Relaxed structures from a DFT study of these cases:
- a 2-atom Au cluster on bare β-Si3N4(0001)
- a single Au adatom on bare β-Si3N4(0001)
- a 3-atom Au cluster on bare β-Si3N4(0001)
- a 4-atom Au cluster on bare β-Si3N4(0001)
- a 5-atom Au cluster on bare β-Si3N4(0001)
- a 6-atom Au cluster on bare β-Si3N4(0001)

They can include metastable forms and reference structures, such as a clean host or a free molecule. Learned potentials proposed many of the starting structures, and made any amorphous part.

A slab (Au5H18N60Si45, net moment 1 μB), relaxed in rev-vdW-DF2 with the first 60 atoms held:
128
Lattice="13.1581 0 0 -6.5791 11.3953 0 0 0 25.8" pbc="T T F"
H 10.907 0.976 2
H 6.859 1.36 2
H 1.971 1.461 2
H 4.328 4.775 2
H 0.28 5.159 2
H 8.55 5.26 2
H -2.251 8.573 2
H 6.859 8.957 2
H 1.971 9.058 2
H 4.547 1.866 2.36
H -0.658 2.726 2.36
H 9.269 3.005 2.36
H -2.032 5.664 2.36
H 5.922 6.525 2.36
H 2.69 6.803 2.36
H 4.547 9.463 2.36
H -0.657 10.323 2.36
H -3.889 10.601 2.36
N 8.772 0 3.197
Si 10.487 0.212 3.197
Si 7.731 1.379 3.197
Si 1.52 2.207 3.197
N -0.204 2.392 3.197
N 4.609 2.426 3.197
N 8.752 2.779 3.197
N 2.193 3.798 3.197
Si 3.908 4.011 3.197
Si 1.152 5.177 3.197
Si 8.099 6.006 3.197
N -1.97 6.225 3.197
N 6.376 6.19 3.197
N 2.173 6.577 3.197
N -4.386 7.597 3.197
Si -2.672 7.809 3.197
Si 7.731 8.975 3.197
Si 1.52 9.804 3.197
N -0.204 9.989 3.197
N 4.609 10.023 3.197
N -4.406 10.375 3.197
N 4.386 0 4.649
N 10.985 1.02 4.649
N 1.97 1.372 4.649
N 6.782 1.406 4.649
Si 5.059 1.591 4.649
Si -1.152 2.42 4.649
Si 9.251 3.586 4.649
N -2.193 3.798 4.649
N 4.406 4.818 4.649
N 0.203 5.205 4.649
N 8.549 5.171 4.649
Si -1.52 5.39 4.649
Si 5.427 6.218 4.649
Si 2.672 7.384 4.649
N 4.386 7.597 4.649
N -2.173 8.617 4.649
N 1.97 8.969 4.649
N 6.782 9.003 4.649
Si 5.059 9.188 4.649
Si -1.152 10.017 4.649
Si -3.908 11.183 4.649
Si 10.502 0.182 6.087
Si 7.742 1.386 6.079
Si 1.491 2.2 6.089
N -0.238 2.342 6.129
N 4.666 2.435 6.123
N 8.743 2.797 6.118
N 2.194 3.786 6.125
Si 3.919 4.001 6.09
Si 1.165 5.19 6.106
Si 8.074 6.008 6.109
N -1.942 6.218 6.101
N 6.346 6.158 6.125
N 2.165 6.609 6.129
N -4.379 7.606 6.134
Si -2.654 7.804 6.118
Si 7.744 8.997 6.084
Si 1.495 9.796 6.101
N -0.228 9.978 6.119
N 4.65 10.008 6.13
N -4.421 10.42 6.124
N 2.196 11.389 6.137
Si -1.495 5.344 7.548
N 4.368 0.035 7.583
N 10.887 1.019 7.582
N 6.82 1.345 7.566
N 1.999 1.43 7.578
Si 9.238 3.611 7.605
N 10.957 3.765 7.611
N 4.285 4.866 7.572
N 0.23 5.113 7.554
N 8.602 5.213 7.557
Si 2.683 7.395 7.632
N 4.393 7.585 7.634
N -2.202 8.634 7.595
N 6.809 8.936 7.557
N 2.003 9.019 7.571
Si -1.182 10.051 7.616
Si 5.073 1.614 7.653
Si -1.164 2.38 7.658
Si 5.451 6.199 7.68
Si 5.085 9.169 7.66
Si -3.923 11.199 7.656
Si 1.337 2.358 8.845
Si 3.843 3.8 8.826
Si -5.2 9.008 8.812
Si 3.883 11.352 8.848
Si 7.923 1.398 8.852
N -1.927 6.232 8.916
Si 8.009 5.986 9.018
Si -2.629 7.745 9.037
Si 1.373 9.816 8.975
N -0.244 10.207 9.043
N -0.262 2.373 9.094
N 4.648 2.421 9.074
N 8.719 2.822 9.083
Si 1.092 5.218 9.08
N 6.379 6.144 9.073
N 2.103 6.614 9.08
N 4.644 9.957 9.096
N -4.367 10.377 9.071
N 8.784 7.572 9.231
N 2.178 3.802 9.306
N 2.208 11.37 9.339
Au 0.771 7.826 10.169
Au 9.085 4.422 10.545
Au -0.731 5.471 10.585
Au -1.648 8.791 10.924
Au -3.015 6.486 11.721

A slab (Au5H18N60Si45, net moment 1 μB), relaxed in PBEsol with the first 60 atoms held:
128
Lattice="13.1581 0 0 -6.5791 11.3953 0 0 0 25.8" pbc="T T F"
H 10.907 0.976 2
H 6.859 1.36 2
H 1.971 1.461 2
H 4.328 4.775 2
H 0.28 5.159 2
H 8.55 5.26 2
H -2.251 8.573 2
H 6.859 8.957 2
H 1.971 9.058 2
H 4.547 1.866 2.36
H -0.658 2.726 2.36
H 9.269 3.005 2.36
H -2.032 5.664 2.36
H 5.922 6.525 2.36
H 2.69 6.803 2.36
H 4.547 9.463 2.36
H -0.657 10.323 2.36
H -3.889 10.601 2.36
N 8.772 0 3.197
Si 10.487 0.212 3.197
Si 7.731 1.379 3.197
Si 1.52 2.207 3.197
N -0.204 2.392 3.197
N 4.609 2.426 3.197
N 8.752 2.779 3.197
N 2.193 3.798 3.197
Si 3.908 4.011 3.197
Si 1.152 5.177 3.197
Si 8.099 6.006 3.197
N -1.97 6.225 3.197
N 6.376 6.19 3.197
N 2.173 6.577 3.197
N -4.386 7.597 3.197
Si -2.672 7.809 3.197
Si 7.731 8.975 3.197
Si 1.52 9.804 3.197
N -0.204 9.989 3.197
N 4.609 10.023 3.197
N -4.406 10.375 3.197
N 4.386 0 4.649
N 10.985 1.02 4.649
N 1.97 1.372 4.649
N 6.782 1.406 4.649
Si 5.059 1.591 4.649
Si -1.152 2.42 4.649
Si 9.251 3.586 4.649
N -2.193 3.798 4.649
N 4.406 4.818 4.649
N 0.203 5.205 4.649
N 8.549 5.171 4.649
Si -1.52 5.39 4.649
Si 5.427 6.218 4.649
Si 2.672 7.384 4.649
N 4.386 7.597 4.649
N -2.173 8.617 4.649
N 1.97 8.969 4.649
N 6.782 9.003 4.649
Si 5.059 9.188 4.649
Si -1.152 10.017 4.649
Si -3.908 11.183 4.649
N 8.78 0.003 6.135
Si 10.506 0.186 6.082
Si 7.738 1.395 6.081
Si 1.489 2.204 6.081
N -0.236 2.354 6.123
N 4.657 2.429 6.117
N 8.725 2.819 6.115
N 2.19 3.793 6.135
Si 3.917 3.996 6.081
Si 1.158 5.193 6.101
Si 8.083 6.006 6.081
N 6.355 6.148 6.115
N -1.951 6.215 6.111
N 2.174 6.598 6.112
N -4.388 7.603 6.134
Si -2.659 7.799 6.106
Si 7.745 9.003 6.081
Si 1.501 9.804 6.102
N -0.223 9.979 6.111
N 4.66 10.013 6.123
N -4.424 10.425 6.123
N 4.37 0.02 7.598
N 10.912 1.013 7.566
N 6.795 1.294 7.554
N 2.006 1.444 7.564
Si 5.066 1.602 7.646
Si -1.169 2.391 7.649
Si 9.233 3.584 7.645
N 10.955 3.771 7.591
N 4.301 4.866 7.552
N 0.218 5.164 7.559
N 8.641 5.238 7.553
Si -1.528 5.349 7.581
Si 5.439 6.206 7.645
Si 2.707 7.412 7.579
N 4.413 7.599 7.599
N -2.216 8.624 7.56
N 6.826 8.933 7.563
N 2.006 9.008 7.552
Si -1.183 10.034 7.589
Si 5.095 9.186 7.651
Si -3.923 11.21 7.652
Si 7.97 1.393 8.784
Si 1.329 2.391 8.806
Si 3.815 3.799 8.783
Si 7.964 6.202 8.784
Si -5.173 9.052 8.809
Si 3.852 11.346 8.809
N 4.603 2.419 9.05
N 8.761 2.773 9.047
Si 1.138 5.274 9.029
N -1.995 6.183 9.014
N 6.373 6.187 9.048
N 2.192 6.609 9.019
Si 1.455 9.729 9.043
N -0.22 10.022 9.015
N -0.261 2.408 9.075
Si -2.568 7.8 9.061
N 4.645 9.969 9.078
N -4.383 10.431 9.077
N 2.159 3.836 9.293
N -4.342 7.615 9.297
N 2.191 11.344 9.296
Au -0.594 5.973 10.484
Au 1.736 7.921 10.539
Au -1.135 8.857 10.569
Au 1.233 5.867 12.234
Au 0.833 9.444 12.337

A slab (Au5H18N60Si45, net moment 1 μB), relaxed in rev-vdW-DF2 with the first 60 atoms held:
128
Lattice="13.1581 0 0 -6.5791 11.3953 0 0 0 25.8" pbc="T T F"
H 10.907 0.976 2
H 6.859 1.36 2
H 1.971 1.461 2
H 4.328 4.775 2
H 0.28 5.159 2
H 8.55 5.26 2
H -2.251 8.573 2
H 6.859 8.957 2
H 1.971 9.058 2
H 4.547 1.866 2.36
H -0.658 2.726 2.36
H 9.269 3.005 2.36
H -2.032 5.664 2.36
H 5.922 6.525 2.36
H 2.69 6.803 2.36
H 4.547 9.463 2.36
H -0.657 10.323 2.36
H -3.889 10.601 2.36
N 8.772 0 3.197
Si 10.487 0.212 3.197
Si 7.731 1.379 3.197
Si 1.52 2.207 3.197
N -0.204 2.392 3.197
N 4.609 2.426 3.197
N 8.752 2.779 3.197
N 2.193 3.798 3.197
Si 3.908 4.011 3.197
Si 1.152 5.177 3.197
Si 8.099 6.006 3.197
N -1.97 6.225 3.197
N 6.376 6.19 3.197
N 2.173 6.577 3.197
N -4.386 7.597 3.197
Si -2.672 7.809 3.197
Si 7.731 8.975 3.197
Si 1.52 9.804 3.197
N -0.204 9.989 3.197
N 4.609 10.023 3.197
N -4.406 10.375 3.197
N 4.386 0 4.649
N 10.985 1.02 4.649
N 1.97 1.372 4.649
N 6.782 1.406 4.649
Si 5.059 1.591 4.649
Si -1.152 2.42 4.649
Si 9.251 3.586 4.649
N -2.193 3.798 4.649
N 4.406 4.818 4.649
N 0.203 5.205 4.649
N 8.549 5.171 4.649
Si -1.52 5.39 4.649
Si 5.427 6.218 4.649
Si 2.672 7.384 4.649
N 4.386 7.597 4.649
N -2.173 8.617 4.649
N 1.97 8.969 4.649
N 6.782 9.003 4.649
Si 5.059 9.188 4.649
Si -1.152 10.017 4.649
Si -3.908 11.183 4.649
N 8.78 0.002 6.134
Si 10.508 0.185 6.088
Si 7.739 1.396 6.087
Si 1.487 2.203 6.087
N -0.239 2.356 6.128
N 4.656 2.426 6.124
N 8.728 2.82 6.123
N 2.189 3.792 6.134
Si 3.918 3.994 6.087
Si 1.158 5.194 6.105
Si 8.082 6.006 6.087
N 6.353 6.15 6.122
N -1.949 6.213 6.117
N 2.173 6.601 6.118
N -4.388 7.604 6.133
Si -2.657 7.799 6.113
Si 7.744 9.006 6.088
Si 1.5 9.803 6.107
N -0.225 9.976 6.117
N 4.66 10.01 6.129
N -4.421 10.426 6.129
N 4.372 0.018 7.606
N 10.912 1.01 7.577
N 6.803 1.3 7.568
N 2.005 1.447 7.576
N 10.955 3.774 7.6
N 4.303 4.856 7.565
N 0.221 5.168 7.569
N 8.631 5.241 7.566
Si -1.524 5.353 7.593
Si 2.702 7.413 7.591
N 4.411 7.598 7.608
N -2.214 8.617 7.576
N 6.829 8.933 7.575
N 2.002 9.01 7.564
Si -1.182 10.028 7.601
Si 5.073 1.6 7.657
Si -1.172 2.389 7.659
Si 9.231 3.591 7.656
Si 5.434 6.2 7.656
Si 5.099 9.185 7.661
Si -3.924 11.214 7.662
Si 7.958 1.404 8.821
Si 1.33 2.372 8.841
Si 3.829 3.804 8.82
Si 7.96 6.187 8.82
Si -5.19 9.059 8.843
Si 3.869 11.358 8.845
Si 1.143 5.275 9.041
N -1.989 6.182 9.034
N 2.193 6.612 9.037
N -0.219 10.027 9.03
N -0.264 2.41 9.09
N 4.607 2.413 9.068
N 8.762 2.783 9.066
N 6.365 6.184 9.067
Si -2.569 7.796 9.083
Si 1.455 9.734 9.057
N 4.646 9.965 9.093
N -4.381 10.433 9.091
N 2.161 3.83 9.305
N -4.35 7.615 9.31
N 2.197 11.35 9.307
Au -0.588 5.922 10.533
Au 1.761 7.945 10.585
Au -1.181 8.883 10.628
Au 1.268 5.821 12.294
Au 0.857 9.521 12.383

A slab (Au6H18N60Si45), relaxed in r2SCAN+rVV10 with the first 60 atoms held:
129
Lattice="13.1581 0 0 -6.5791 11.3953 0 0 0 25.8" pbc="T T F"
H 10.907 0.976 2
H 6.859 1.36 2
H 1.971 1.461 2
H 4.328 4.775 2
H 0.28 5.159 2
H 8.55 5.26 2
H -2.251 8.573 2
H 6.859 8.957 2
H 1.971 9.058 2
H 4.547 1.866 2.36
H -0.658 2.726 2.36
H 9.269 3.005 2.36
H -2.032 5.664 2.36
H 5.922 6.525 2.36
H 2.69 6.803 2.36
H 4.547 9.463 2.36
H -0.657 10.323 2.36
H -3.889 10.601 2.36
N 8.772 0 3.197
Si 10.487 0.212 3.197
Si 7.731 1.379 3.197
Si 1.52 2.207 3.197
N -0.204 2.392 3.197
N 4.609 2.426 3.197
N 8.752 2.779 3.197
N 2.193 3.798 3.197
Si 3.908 4.011 3.197
Si 1.152 5.177 3.197
Si 8.099 6.006 3.197
N -1.97 6.225 3.197
N 6.376 6.19 3.197
N 2.173 6.577 3.197
N -4.386 7.597 3.197
Si -2.672 7.809 3.197
Si 7.731 8.975 3.197
Si 1.52 9.804 3.197
N -0.204 9.989 3.197
N 4.609 10.023 3.197
N -4.406 10.375 3.197
N 4.386 0 4.649
N 10.985 1.02 4.649
N 1.97 1.372 4.649
N 6.782 1.406 4.649
Si 5.059 1.591 4.649
Si -1.152 2.42 4.649
Si 9.251 3.586 4.649
N -2.193 3.798 4.649
N 4.406 4.818 4.649
N 0.203 5.205 4.649
N 8.549 5.171 4.649
Si -1.52 5.39 4.649
Si 5.427 6.218 4.649
Si 2.672 7.384 4.649
N 4.386 7.597 4.649
N -2.173 8.617 4.649
N 1.97 8.969 4.649
N 6.782 9.003 4.649
Si 5.059 9.188 4.649
Si -1.152 10.017 4.649
Si -3.908 11.183 4.649
Si 10.499 0.186 6.076
Si 7.747 1.4 6.075
Si 1.472 2.24 6.054
N -0.245 2.371 6.114
N 4.657 2.425 6.115
N 8.744 2.814 6.117
N 2.2 3.816 6.108
Si 3.921 3.987 6.073
Si 1.169 5.206 6.078
Si 8.081 6.001 6.073
N 6.352 6.139 6.117
N -1.944 6.213 6.12
N 2.176 6.611 6.105
N 8.764 7.588 6.104
Si -2.67 7.791 6.093
Si 7.733 8.976 6.108
Si 1.502 9.782 6.122
N -0.215 9.971 6.102
N 4.643 10.008 6.128
N -4.418 10.379 6.064
N 2.192 11.387 6.145
N 4.384 0.01 7.523
N 2.016 1.444 7.452
N 0.219 5.116 7.523
N 8.638 5.237 7.545
N -2.238 8.648 7.527
Si -3.918 11.233 7.469
N 10.911 1.007 7.557
N 6.796 1.354 7.556
Si 5.074 1.575 7.602
Si 9.252 3.601 7.648
N -2.185 3.789 7.644
N 4.381 4.756 7.576
Si -1.505 5.373 7.614
Si 2.712 7.387 7.606
N 4.425 7.587 7.581
N 1.968 8.978 7.609
N 6.847 8.995 7.6
Si 5.122 9.165 7.631
Si -1.17 10.015 7.573
Si -1.146 2.388 7.664
Si 5.434 6.179 7.652
Si 7.972 1.422 8.782
Si 3.769 3.785 8.819
Si 7.944 6.214 8.75
Si 3.836 11.365 8.799
Si 1.404 2.15 8.908
Si 1.264 5.217 8.875
N 2.381 6.411 8.949
N -4.469 10.549 8.907
N -0.206 2.274 9.043
N 8.759 2.791 9.037
N 6.366 6.152 9.042
N -1.846 6.31 9.038
Si -2.65 7.809 8.99
N -0.275 10.034 9.013
N 4.495 2.319 9.087
N -4.367 7.628 9.123
Si 7.81 9.125 9.082
Si 1.368 9.759 9.061
N 4.638 9.977 9.078
N 2.124 3.742 9.279
N 2.179 11.363 9.257
Au 3.127 0.693 9.979
Au -0.089 6.962 9.975
Au -1.86 9.374 10.564
Au 6.265 9.489 10.73
Au 1.893 8.464 10.899
Au -4.342 9.324 11.504

A slab (Au6H18N60Si45, net moment 2 μB), relaxed in r2SCAN+rVV10 with the first 60 atoms held:
129
Lattice="13.1581 0 0 -6.5791 11.3953 0 0 0 25.8" pbc="T T F"
H 10.907 0.976 2
H 6.859 1.36 2
H 1.971 1.461 2
H 4.328 4.775 2
H 0.28 5.159 2
H 8.55 5.26 2
H -2.251 8.573 2
H 6.859 8.957 2
H 1.971 9.058 2
H 4.547 1.866 2.36
H -0.658 2.726 2.36
H 9.269 3.005 2.36
H -2.032 5.664 2.36
H 5.922 6.525 2.36
H 2.69 6.803 2.36
H 4.547 9.463 2.36
H -0.657 10.323 2.36
H -3.889 10.601 2.36
N 8.772 0 3.197
Si 10.487 0.212 3.197
Si 7.731 1.379 3.197
Si 1.52 2.207 3.197
N -0.204 2.392 3.197
N 4.609 2.426 3.197
N 8.752 2.779 3.197
N 2.193 3.798 3.197
Si 3.908 4.011 3.197
Si 1.152 5.177 3.197
Si 8.099 6.006 3.197
N -1.97 6.225 3.197
N 6.376 6.19 3.197
N 2.173 6.577 3.197
N -4.386 7.597 3.197
Si -2.672 7.809 3.197
Si 7.731 8.975 3.197
Si 1.52 9.804 3.197
N -0.204 9.989 3.197
N 4.609 10.023 3.197
N -4.406 10.375 3.197
N 4.386 0 4.649
N 10.985 1.02 4.649
N 1.97 1.372 4.649
N 6.782 1.406 4.649
Si 5.059 1.591 4.649
Si -1.152 2.42 4.649
Si 9.251 3.586 4.649
N -2.193 3.798 4.649
N 4.406 4.818 4.649
N 0.203 5.205 4.649
N 8.549 5.171 4.649
Si -1.52 5.39 4.649
Si 5.427 6.218 4.649
Si 2.672 7.384 4.649
N 4.386 7.597 4.649
N -2.173 8.617 4.649
N 1.97 8.969 4.649
N 6.782 9.003 4.649
Si 5.059 9.188 4.649
Si -1.152 10.017 4.649
Si -3.908 11.183 4.649
Si 10.498 0.181 6.069
Si 7.755 1.394 6.086
Si 1.484 2.212 6.07
N -0.234 2.354 6.115
N 4.63 2.43 6.106
N 8.733 2.817 6.107
N 2.182 3.801 6.126
Si 3.901 4 6.063
Si 1.154 5.207 6.1
Si 8.081 6.006 6.074
N 6.353 6.146 6.11
N -1.948 6.213 6.106
N 2.18 6.599 6.108
N 8.766 7.604 6.12
Si -2.663 7.789 6.098
Si 7.741 9.003 6.077
Si 1.497 9.797 6.105
N -0.228 9.977 6.104
N 4.655 10.011 6.112
N -4.43 10.426 6.116
N 2.198 11.384 6.114
N 10.9 1.021 7.536
N 6.799 1.332 7.53
N 4.326 4.826 7.543
N 8.634 5.242 7.539
N -2.231 8.62 7.547
N 4.36 0.019 7.583
N 2.027 1.462 7.554
Si 5.094 1.567 7.561
Si -1.188 2.389 7.63
Si 9.232 3.584 7.638
N 10.954 3.775 7.575
N 0.219 5.17 7.557
Si -1.526 5.346 7.579
Si 5.439 6.204 7.636
Si 2.709 7.404 7.587
N 4.416 7.596 7.585
N 6.821 8.942 7.559
N 1.98 8.993 7.567
Si 5.085 9.19 7.641
Si -1.202 10.021 7.563
Si -3.934 11.217 7.634
Si 1.308 2.365 8.795
Si 3.806 3.82 8.781
Si 7.962 6.188 8.777
Si -5.184 9.062 8.799
Si 3.807 11.377 8.774
Si 7.808 1.468 8.942
N -0.27 2.382 9.043
N 4.67 2.438 9.014
N 8.744 2.792 9.021
Si 1.152 5.274 9.022
N -2.036 6.175 8.989
N 6.375 6.154 9.028
N 2.271 6.53 8.993
Si -2.583 7.782 9.04
Si 1.427 9.788 9.031
N -0.243 10.031 8.968
N 4.6 10.002 9.029
N -4.406 10.444 9.047
N 2.155 11.391 9.214
N 2.171 3.79 9.275
N -4.362 7.62 9.264
Au 5.929 1.706 10.496
Au -0.497 6.014 10.491
Au 1.736 7.941 10.481
Au -1.146 8.844 10.542
Au 1.016 10.017 11.789
Au 7.348 1.121 12.488

A slab (Au6H18N60Si45), relaxed in r2SCAN+rVV10 with the first 60 atoms held:
129
Lattice="13.1581 0 0 -6.5791 11.3953 0 0 0 25.8" pbc="T T F"
H 10.907 0.976 2
H 6.859 1.36 2
H 1.971 1.461 2
H 4.328 4.775 2
H 0.28 5.159 2
H 8.55 5.26 2
H -2.251 8.573 2
H 6.859 8.957 2
H 1.971 9.058 2
H 4.547 1.866 2.36
H -0.658 2.726 2.36
H 9.269 3.005 2.36
H -2.032 5.664 2.36
H 5.922 6.525 2.36
H 2.69 6.803 2.36
H 4.547 9.463 2.36
H -0.657 10.323 2.36
H -3.889 10.601 2.36
N 8.772 0 3.197
Si 10.487 0.212 3.197
Si 7.731 1.379 3.197
Si 1.52 2.207 3.197
N -0.204 2.392 3.197
N 4.609 2.426 3.197
N 8.752 2.779 3.197
N 2.193 3.798 3.197
Si 3.908 4.011 3.197
Si 1.152 5.177 3.197
Si 8.099 6.006 3.197
N -1.97 6.225 3.197
N 6.376 6.19 3.197
N 2.173 6.577 3.197
N -4.386 7.597 3.197
Si -2.672 7.809 3.197
Si 7.731 8.975 3.197
Si 1.52 9.804 3.197
N -0.204 9.989 3.197
N 4.609 10.023 3.197
N -4.406 10.375 3.197
N 4.386 0 4.649
N 10.985 1.02 4.649
N 1.97 1.372 4.649
N 6.782 1.406 4.649
Si 5.059 1.591 4.649
Si -1.152 2.42 4.649
Si 9.251 3.586 4.649
N -2.193 3.798 4.649
N 4.406 4.818 4.649
N 0.203 5.205 4.649
N 8.549 5.171 4.649
Si -1.52 5.39 4.649
Si 5.427 6.218 4.649
Si 2.672 7.384 4.649
N 4.386 7.597 4.649
N -2.173 8.617 4.649
N 1.97 8.969 4.649
N 6.782 9.003 4.649
Si 5.059 9.188 4.649
Si -1.152 10.017 4.649
Si -3.908 11.183 4.649
Si 10.496 0.189 6.075
Si 7.738 1.393 6.079
Si 1.479 2.209 6.071
N -0.244 2.367 6.117
N 4.645 2.412 6.103
N 8.727 2.824 6.116
N 2.181 3.794 6.112
Si 3.908 3.966 6.059
Si 1.167 5.199 6.097
Si 8.1 6.02 6.07
N -1.952 6.213 6.115
N 6.378 6.17 6.096
N 2.173 6.607 6.101
N -4.379 7.607 6.118
Si -2.651 7.797 6.099
Si 7.753 9.005 6.069
Si 1.49 9.787 6.123
N -0.231 9.975 6.111
N 4.66 10.017 6.113
N -4.423 10.421 6.115
N 2.195 11.384 6.13
N 6.797 1.314 7.545
N 1.991 1.436 7.54
N 4.356 4.817 7.475
Si 5.411 6.179 7.545
N 4.364 0.038 7.589
N 10.902 1.019 7.553
Si 5.066 1.625 7.649
Si -1.184 2.401 7.641
Si 9.226 3.605 7.646
N 10.949 3.799 7.597
N 0.243 5.209 7.562
N 8.573 5.255 7.572
Si -1.498 5.366 7.595
Si 2.698 7.408 7.569
N 4.418 7.603 7.56
N -2.233 8.629 7.554
N 6.831 8.917 7.553
N 1.962 8.98 7.599
Si 5.102 9.196 7.626
Si -1.201 10.051 7.578
Si -3.921 11.229 7.632
Si 7.96 1.428 8.776
Si 1.332 2.369 8.79
Si 7.922 6.198 8.815
Si -5.18 9.074 8.794
Si 3.843 11.355 8.794
Si 3.879 3.905 8.873
N -0.255 2.39 9.039
N 4.624 2.474 9.024
N 8.725 2.817 9.036
Si 1.174 5.231 9.038
N -1.944 6.212 9.021
N 2.345 6.466 8.976
Si -2.58 7.783 9.035
N -0.244 10.036 8.987
N 4.648 9.984 9.036
N -4.387 10.437 9.046
N 6.297 6.144 9.056
Si 1.432 9.747 9.113
N 2.169 3.784 9.245
N 2.188 11.383 9.245
N -4.378 7.613 9.277
Au 4.197 6.165 9.965
Au -0.493 5.952 10.53
Au -1.112 8.905 10.479
Au 1.635 8.291 10.879
Au 1.512 5.855 12.097
Au -2.072 7.38 12.26

A slab (Au6H18N60Si45), relaxed in r2SCAN+rVV10 with the first 60 atoms held:
129
Lattice="13.1581 0 0 -6.5791 11.3953 0 0 0 25.8" pbc="T T F"
H 10.907 0.976 2
H 6.859 1.36 2
H 1.971 1.461 2
H 4.328 4.775 2
H 0.28 5.159 2
H 8.55 5.26 2
H -2.251 8.573 2
H 6.859 8.957 2
H 1.971 9.058 2
H 4.547 1.866 2.36
H -0.658 2.726 2.36
H 9.269 3.005 2.36
H -2.032 5.664 2.36
H 5.922 6.525 2.36
H 2.69 6.803 2.36
H 4.547 9.463 2.36
H -0.657 10.323 2.36
H -3.889 10.601 2.36
N 8.772 0 3.197
Si 10.487 0.212 3.197
Si 7.731 1.379 3.197
Si 1.52 2.207 3.197
N -0.204 2.392 3.197
N 4.609 2.426 3.197
N 8.752 2.779 3.197
N 2.193 3.798 3.197
Si 3.908 4.011 3.197
Si 1.152 5.177 3.197
Si 8.099 6.006 3.197
N -1.97 6.225 3.197
N 6.376 6.19 3.197
N 2.173 6.577 3.197
N -4.386 7.597 3.197
Si -2.672 7.809 3.197
Si 7.731 8.975 3.197
Si 1.52 9.804 3.197
N -0.204 9.989 3.197
N 4.609 10.023 3.197
N -4.406 10.375 3.197
N 4.386 0 4.649
N 10.985 1.02 4.649
N 1.97 1.372 4.649
N 6.782 1.406 4.649
Si 5.059 1.591 4.649
Si -1.152 2.42 4.649
Si 9.251 3.586 4.649
N -2.193 3.798 4.649
N 4.406 4.818 4.649
N 0.203 5.205 4.649
N 8.549 5.171 4.649
Si -1.52 5.39 4.649
Si 5.427 6.218 4.649
Si 2.672 7.384 4.649
N 4.386 7.597 4.649
N -2.173 8.617 4.649
N 1.97 8.969 4.649
N 6.782 9.003 4.649
Si 5.059 9.188 4.649
Si -1.152 10.017 4.649
Si -3.908 11.183 4.649
Si 10.498 0.186 6.076
Si 7.745 1.4 6.077
Si 1.472 2.24 6.055
N -0.246 2.372 6.114
N 4.655 2.425 6.114
N 8.745 2.813 6.117
N 2.199 3.816 6.108
Si 3.921 3.987 6.073
Si 1.168 5.208 6.081
Si 8.081 6 6.073
N 6.352 6.138 6.117
N -1.946 6.212 6.12
N 2.178 6.611 6.104
N 8.764 7.588 6.103
Si -2.669 7.791 6.092
Si 7.733 8.977 6.108
Si 1.5 9.78 6.121
N -0.217 9.971 6.103
N 4.643 10.008 6.128
N -4.418 10.38 6.064
N 2.191 11.386 6.147
N 4.383 0.013 7.524
N 2.013 1.445 7.455
N 0.22 5.128 7.529
N 8.638 5.234 7.546
N -2.236 8.646 7.528
Si -3.918 11.236 7.469
N 10.91 1.004 7.558
N 6.793 1.355 7.558
Si 5.07 1.579 7.605
Si 9.252 3.597 7.649
N -2.184 3.785 7.644
N 4.385 4.755 7.573
Si -1.505 5.37 7.613
Si 2.717 7.384 7.604
N 4.429 7.589 7.578
N 1.967 8.974 7.609
N 6.848 8.998 7.6
Si 5.124 9.165 7.629
Si -1.171 10.018 7.575
Si -1.145 2.384 7.665
Si 5.435 6.178 7.651
Si 7.969 1.417 8.784
Si 3.759 3.794 8.819
Si 7.942 6.21 8.752
Si 3.835 11.364 8.801
Si 1.401 2.156 8.911
Si 1.257 5.234 8.888
N 2.403 6.401 8.942
N -4.461 10.543 8.906
N -0.211 2.267 9.046
N 8.762 2.784 9.038
N 6.364 6.154 9.043
N -1.86 6.299 9.041
Si -2.654 7.807 8.988
N -0.276 10.04 9.014
N 4.487 2.326 9.085
N -4.371 7.627 9.123
Si 7.81 9.124 9.082
Si 1.363 9.755 9.058
N 4.638 9.975 9.081
N 2.114 3.749 9.283
N 2.178 11.356 9.26
Au 3.118 0.696 9.982
Au -0.127 6.953 10.011
Au -1.868 9.362 10.57
Au 6.253 9.505 10.717
Au 1.889 8.418 10.876
Au -4.361 9.328 11.507
